Relaxed structures from a DFT study of the hcp Re(0001) / hcp Ru(0001) junction

They can include metastable forms and reference structures, such as a clean host or a free molecule. Learned potentials proposed many of the starting structures, and made any amorphous part.

The stack (Re20Ru20), relaxed in r2SCAN under constraints:
40
Lattice="5.4625 0 0 -2.7312 4.7306 0 0 0 33" pbc="T T F"
Re 0 1.577 6.5
Re 2.731 1.577 6.5
Re -1.366 3.942 6.5
Re 1.366 3.942 6.5
Re 0 0 8.745
Re 2.731 0 8.745
Re -1.366 2.365 8.745
Re 1.366 2.365 8.745
Re 0.006 1.574 11.027
Re 2.737 1.574 11.027
Re -1.36 3.939 11.027
Re 1.371 3.939 11.027
Re -1.359 2.364 13.224
Re 1.372 2.364 13.224
Re -2.725 4.73 13.224
Re 0.007 4.73 13.224
Re 0.01 1.572 15.508
Re 2.741 1.572 15.508
Re -1.356 3.937 15.508
Re 1.375 3.937 15.508
Ru -1.354 2.358 17.637
Ru 1.377 2.358 17.637
Ru -2.72 4.724 17.637
Ru 0.011 4.724 17.637
Ru 0.012 1.57 19.786
Ru 2.743 1.57 19.786
Ru -1.354 3.935 19.786
Ru 1.377 3.935 19.786
Ru -1.354 2.358 21.915
Ru 1.377 2.358 21.915
Ru -2.72 4.724 21.915
Ru 0.011 4.724 21.915
Ru 0.011 1.573 24.019
Ru 2.742 1.573 24.019
Ru -1.355 3.938 24.019
Ru 1.377 3.938 24.019
Ru -1.355 2.361 26.138
Ru 1.377 2.361 26.138
Ru -2.72 4.726 26.138
Ru 0.011 4.726 26.138

The stack (Re20Ru20), relaxed in r2SCAN under constraints:
40
Lattice="5.4625 0 0 -2.7312 4.7306 0 0 0 33" pbc="T T F"
Re 0 1.577 6.5
Re 2.731 1.577 6.5
Re -1.366 3.942 6.5
Re 1.366 3.942 6.5
Re 0 0 8.745
Re 2.731 0 8.745
Re -1.366 2.365 8.745
Re 1.366 2.365 8.745
Re 0 1.579 11.028
Re 2.732 1.579 11.028
Re -1.365 3.945 11.028
Re 1.366 3.945 11.028
Re 0 0 13.228
Re 2.731 0 13.228
Re -1.366 2.365 13.228
Re 1.366 2.365 13.228
Re 1.365 0.787 15.5
Re 4.096 0.787 15.5
Re 0 3.153 15.5
Re 2.731 3.153 15.5
Ru 2.728 0 17.631
Ru 5.459 0 17.631
Ru 1.362 2.366 17.631
Ru 4.093 2.366 17.631
Ru 1.364 0.79 19.787
Ru 4.095 0.79 19.787
Ru -0.002 3.155 19.787
Ru 2.73 3.155 19.787
Ru 2.728 0.002 21.91
Ru 5.46 0.002 21.91
Ru 1.363 2.367 21.91
Ru 4.094 2.367 21.91
Ru 1.364 0.788 24.016
Ru 4.095 0.788 24.016
Ru -0.002 3.153 24.016
Ru 2.729 3.153 24.016
Ru 2.729 0 26.136
Ru 5.46 0 26.136
Ru 1.364 2.365 26.136
Ru 4.095 2.365 26.136

The stack (Re20Ru20), relaxed in r2SCAN under constraints:
40
Lattice="5.4625 0 0 -2.7312 4.7306 0 0 0 33" pbc="T T F"
Re 0 1.577 6.5
Re 2.731 1.577 6.5
Re -1.366 3.942 6.5
Re 1.366 3.942 6.5
Re 0 0 8.745
Re 2.731 0 8.745
Re -1.366 2.365 8.745
Re 1.366 2.365 8.745
Re 0.006 1.573 11.026
Re 2.737 1.573 11.026
Re -1.36 3.939 11.026
Re 1.371 3.939 11.026
Re -1.361 2.36 13.222
Re 1.371 2.36 13.222
Re -2.726 4.725 13.222
Re 0.005 4.725 13.222
Re 0.007 1.572 15.525
Re 2.739 1.572 15.525
Re -1.358 3.938 15.525
Re 1.373 3.938 15.525
Ru 1.375 0.785 17.673
Ru 4.106 0.785 17.673
Ru 0.009 3.15 17.673
Ru 2.74 3.15 17.673
Ru 0.008 1.574 19.8
Ru 2.74 1.574 19.8
Ru -1.357 3.939 19.8
Ru 1.374 3.939 19.8
Ru 1.375 0.786 21.935
Ru 4.106 0.786 21.935
Ru 0.009 3.151 21.935
Ru 2.741 3.151 21.935
Ru 0.009 1.571 24.043
Ru 2.74 1.571 24.043
Ru -1.357 3.937 24.043
Ru 1.375 3.937 24.043
Ru 1.375 0.783 26.163
Ru 4.106 0.783 26.163
Ru 0.009 3.148 26.163
Ru 2.74 3.148 26.163

One of the parted halves (Re20), relaxed in r2SCAN with the first 8 atoms held:
20
Lattice="5.4625 0 0 -2.7312 4.7306 0 0 0 33" pbc="T T F"
Re 0 1.577 6.5
Re 2.731 1.577 6.5
Re -1.366 3.942 6.5
Re 1.366 3.942 6.5
Re 0 0 8.745
Re 2.731 0 8.745
Re -1.366 2.365 8.745
Re 1.366 2.365 8.745
Re 0.001 1.579 10.98
Re 2.732 1.579 10.98
Re -1.365 3.944 10.98
Re 1.366 3.944 10.98
Re 0.004 0 13.28
Re 2.735 0 13.28
Re -1.361 2.365 13.28
Re 1.37 2.365 13.28
Re 0.004 1.576 15.406
Re 2.734 1.576 15.406
Re -1.361 3.941 15.406
Re 1.37 3.942 15.406

One of the parted halves (Ru20), relaxed in r2SCAN with the first 8 atoms held:
20
Lattice="5.4625 0 0 -2.7312 4.7306 0 0 0 33" pbc="T T F"
Ru 0.011 1.573 24.019
Ru 2.742 1.573 24.019
Ru -1.355 3.938 24.019
Ru 1.377 3.938 24.019
Ru -1.355 2.361 26.138
Ru 1.377 2.361 26.138
Ru -2.72 4.726 26.138
Ru 0.011 4.726 26.138
Ru -1.354 2.359 17.725
Ru 1.378 2.359 17.725
Ru -2.72 4.724 17.725
Ru 0.012 4.724 17.725
Ru 0.012 1.572 19.761
Ru 2.743 1.572 19.761
Ru -1.354 3.938 19.761
Ru 1.377 3.938 19.761
Ru -1.354 2.355 21.898
Ru 1.377 2.355 21.898
Ru -2.72 4.721 21.898
Ru 0.011 4.721 21.898
